Relaxed surfaces of Y6UO12 (R-3)

Miller indices refer to the conventional cell with roughly a = 9.9 Å, c = 9.4 Å. A slab's termination, or an adsorbate's site, needn't be the most stable one. Unless it was free, the lattice is the bulk crystal's, which may come from another functional.

A (0001) slab with H added as an adsorbate (1 H, 36 O, 3 U and 18 Y atoms, net moment 1 μB), relaxed in r2SCAN with the first 35 atoms held:
58
Lattice="9.9452 0 0 4.9726 8.6128 0 0 0 23.7864" pbc="T T F"
O 1.844 0.436 6.621
O 8.645 1.379 6.621
O 4.429 6.798 6.621
O 11.157 4.16 6.968
O 7.969 5.483 6.968
O 10.709 7.582 6.968
Y 9.061 3.595 7.356
Y 12.246 6.05 7.356
Y 8.528 7.58 7.356
U 0 0 7.469
Y 6.486 0.948 7.791
Y 2.551 2.522 7.791
Y 5.881 5.143 7.791
O 4.217 1.041 8.085
O 6.935 3.131 8.085
O 3.766 4.44 8.085
O 10.489 1.708 8.621
O 6.18 7.288 8.621
O 13.167 8.23 8.621
O 9.251 4.082 9.588
O 11.73 5.971 9.588
O 8.855 7.173 9.588
O 6.255 1.193 10.015
O 2.878 2.599 10.015
O 5.784 4.821 10.015
Y 4.122 0.748 10.385
Y 7.236 3.195 10.385
Y 3.56 4.669 10.385
U 9.945 5.742 10.643
Y 10.796 2.123 10.901
Y 6.385 6.815 10.901
Y 12.654 8.288 10.901
O 2.095 0.272 11.272
O 8.662 1.678 11.272
O 4.161 6.663 11.272
O 11.081 4.28 11.717
O 8.133 5.51 11.719
O 10.678 7.403 11.723
O 4.418 1.105 12.649
O 6.708 3.274 12.734
O 3.853 4.217 12.733
O 10.697 1.817 13.219
O 6.182 7.026 13.215
O 12.972 8.369 13.217
Y 2.416 0.342 13.486
Y 8.45 1.933 13.497
Y 4.052 6.411 13.483
U 4.964 2.794 13.824
Y 11.384 3.901 13.911
Y 7.725 5.475 13.915
Y 10.832 7.879 13.917
O 9.203 3.906 14.338
O 11.946 5.999 14.345
O 8.745 7.333 14.353
O 6.251 1.449 14.704
O 3.131 2.395 14.684
O 5.591 4.871 14.967
H 5.474 4.834 15.922

A (0001) slab with H added as an adsorbate (1 H, 36 O, 3 U and 18 Y atoms, net moment 0.8 μB), relaxed in r2SCAN with the first 35 atoms held:
58
Lattice="9.9452 0 0 4.9726 8.6128 0 0 0 23.7864" pbc="T T F"
O 1.844 0.436 6.621
O 8.645 1.379 6.621
O 4.429 6.798 6.621
O 11.157 4.16 6.968
O 7.969 5.483 6.968
O 10.709 7.582 6.968
Y 9.061 3.595 7.356
Y 12.246 6.05 7.356
Y 8.528 7.58 7.356
U 0 0 7.469
Y 6.486 0.948 7.791
Y 2.551 2.522 7.791
Y 5.881 5.143 7.791
O 4.217 1.041 8.085
O 6.935 3.131 8.085
O 3.766 4.44 8.085
O 10.489 1.708 8.621
O 6.18 7.288 8.621
O 13.167 8.23 8.621
O 9.251 4.082 9.588
O 11.73 5.971 9.588
O 8.855 7.173 9.588
O 6.255 1.193 10.015
O 2.878 2.599 10.015
O 5.784 4.821 10.015
Y 4.122 0.748 10.385
Y 7.236 3.195 10.385
Y 3.56 4.669 10.385
U 9.945 5.742 10.643
Y 10.796 2.123 10.901
Y 6.385 6.815 10.901
Y 12.654 8.288 10.901
O 2.095 0.272 11.272
O 8.662 1.678 11.272
O 4.161 6.663 11.272
O 8.081 5.521 11.741
O 11.034 4.158 11.798
O 10.697 7.455 11.757
O 4.441 1.182 12.68
O 6.655 3.264 12.672
O 3.761 4.211 12.689
H 10.146 0.587 13.088
O 6.168 7.088 13.261
O 13.02 8.364 13.268
O 10.516 1.453 13.351
Y 2.561 0.277 13.539
Y 8.235 1.965 13.549
Y 4.082 6.339 13.506
U 4.912 2.887 13.828
Y 11.342 3.962 13.949
Y 7.63 5.421 13.895
Y 10.873 7.868 13.918
O 9.163 3.841 14.309
O 8.781 7.282 14.341
O 11.935 5.973 14.362
O 2.988 2.384 14.591
O 6.242 1.507 14.679
O 5.484 4.684 14.68

A (0001) slab (36 O, 3 U and 18 Y atoms), relaxed in r2SCAN with the first 35 atoms held:
57
Lattice="9.9452 0 0 4.9726 8.6128 0 0 0 23.7864" pbc="T T F"
O 1.844 0.436 6.621
O 8.645 1.379 6.621
O 4.429 6.798 6.621
O 11.157 4.16 6.968
O 7.969 5.483 6.968
O 10.709 7.582 6.968
Y 9.061 3.595 7.356
Y 12.246 6.05 7.356
Y 8.528 7.58 7.356
U 0 0 7.469
Y 6.486 0.948 7.791
Y 2.551 2.522 7.791
Y 5.881 5.143 7.791
O 4.217 1.041 8.085
O 6.935 3.131 8.085
O 3.766 4.44 8.085
O 10.489 1.708 8.621
O 6.18 7.288 8.621
O 13.167 8.23 8.621
O 9.251 4.082 9.588
O 11.73 5.971 9.588
O 8.855 7.173 9.588
O 6.255 1.193 10.015
O 2.878 2.599 10.015
O 5.784 4.821 10.015
Y 4.122 0.748 10.385
Y 7.236 3.195 10.385
Y 3.56 4.669 10.385
U 9.945 5.742 10.643
Y 10.796 2.123 10.901
Y 6.385 6.815 10.901
Y 12.654 8.288 10.901
O 2.095 0.272 11.272
O 8.662 1.678 11.272
O 4.161 6.663 11.272
O 11.035 4.31 11.699
O 8.16 5.512 11.697
O 10.64 7.402 11.699
O 4.428 1.165 12.664
O 6.724 3.253 12.665
O 3.766 4.196 12.665
O 10.701 1.829 13.2
O 6.18 7.043 13.2
O 12.956 8.352 13.201
Y 2.422 0.349 13.495
Y 8.433 1.922 13.496
Y 4.064 6.341 13.495
U 4.973 2.871 13.817
Y 11.362 3.903 13.93
Y 7.645 5.433 13.93
Y 10.83 7.887 13.93
O 9.181 3.901 14.318
O 11.921 6 14.317
O 8.735 7.323 14.316
O 6.272 1.491 14.664
O 3.129 2.434 14.665
O 5.517 4.685 14.665

A (0001) slab (36 O, 3 U and 18 Y atoms), relaxed in HSE06+D4 with the first 35 atoms held:
57
Lattice="9.9452 0 0 4.9726 8.6128 0 0 0 23.7864" pbc="T T F"
O 1.844 0.436 6.621
O 8.645 1.379 6.621
O 4.429 6.798 6.621
O 11.157 4.16 6.968
O 7.969 5.483 6.968
O 10.709 7.582 6.968
Y 9.061 3.595 7.356
Y 12.246 6.05 7.356
Y 8.528 7.58 7.356
U 0 0 7.469
Y 6.486 0.948 7.791
Y 2.551 2.522 7.791
Y 5.881 5.143 7.791
O 4.217 1.041 8.085
O 6.935 3.131 8.085
O 3.766 4.44 8.085
O 10.489 1.708 8.621
O 6.18 7.288 8.621
O 13.167 8.23 8.621
O 9.251 4.082 9.588
O 11.73 5.971 9.588
O 8.855 7.173 9.588
O 6.255 1.193 10.015
O 2.878 2.599 10.015
O 5.784 4.821 10.015
Y 4.122 0.748 10.385
Y 7.236 3.195 10.385
Y 3.56 4.669 10.385
U 9.945 5.742 10.643
Y 10.796 2.123 10.901
Y 6.385 6.815 10.901
Y 12.654 8.288 10.901
O 2.095 0.272 11.272
O 8.662 1.678 11.272
O 4.161 6.663 11.272
O 11.014 4.317 11.686
O 8.177 5.528 11.686
O 10.644 7.38 11.686
O 4.424 1.174 12.633
O 6.717 3.244 12.633
O 3.778 4.195 12.633
O 10.705 1.831 13.185
O 6.178 7.039 13.185
O 12.952 8.355 13.185
Y 2.425 0.349 13.468
Y 8.43 1.926 13.468
Y 4.062 6.338 13.468
U 4.973 2.871 13.764
Y 11.355 3.903 13.898
Y 7.648 5.44 13.898
Y 10.833 7.883 13.898
O 9.176 3.906 14.271
O 11.92 5.994 14.271
O 8.74 7.326 14.271
O 6.248 1.502 14.617
O 3.149 2.451 14.617
O 5.52 4.66 14.617

A (0001) slab with H added as an adsorbate (1 H, 36 O, 3 U and 18 Y atoms, net moment 1 μB), relaxed in HSE06+D4 with the first 35 atoms held:
58
Lattice="9.9452 0 0 4.9726 8.6128 0 0 0 23.7864" pbc="T T F"
O 1.844 0.436 6.621
O 8.645 1.379 6.621
O 4.429 6.798 6.621
O 11.157 4.16 6.968
O 7.969 5.483 6.968
O 10.709 7.582 6.968
Y 9.061 3.595 7.356
Y 12.246 6.05 7.356
Y 8.528 7.58 7.356
U 0 0 7.469
Y 6.486 0.948 7.791
Y 2.551 2.522 7.791
Y 5.881 5.143 7.791
O 4.217 1.041 8.085
O 6.935 3.131 8.085
O 3.766 4.44 8.085
O 10.489 1.708 8.621
O 6.18 7.288 8.621
O 13.167 8.23 8.621
O 9.251 4.082 9.588
O 11.73 5.971 9.588
O 8.855 7.173 9.588
O 6.255 1.193 10.015
O 2.878 2.599 10.015
O 5.784 4.821 10.015
Y 4.122 0.748 10.385
Y 7.236 3.195 10.385
Y 3.56 4.669 10.385
U 9.945 5.742 10.643
Y 10.796 2.123 10.901
Y 6.385 6.815 10.901
Y 12.654 8.288 10.901
O 2.095 0.272 11.272
O 8.662 1.678 11.272
O 4.161 6.663 11.272
O 11.028 4.313 11.686
O 8.187 5.539 11.69
O 10.672 7.346 11.693
O 4.423 1.077 12.607
O 6.734 3.292 12.688
O 3.823 4.23 12.687
O 10.697 1.828 13.177
O 6.192 7.008 13.179
O 12.962 8.359 13.175
Y 2.426 0.351 13.464
Y 8.433 1.937 13.473
Y 4.049 6.397 13.454
U 4.963 2.786 13.773
Y 11.397 3.893 13.891
Y 7.73 5.469 13.894
Y 10.834 7.889 13.9
O 9.21 3.91 14.293
O 11.941 5.997 14.298
O 8.75 7.326 14.306
O 6.269 1.433 14.648
O 3.112 2.386 14.629
O 5.599 4.871 14.923
H 5.48 4.835 15.874
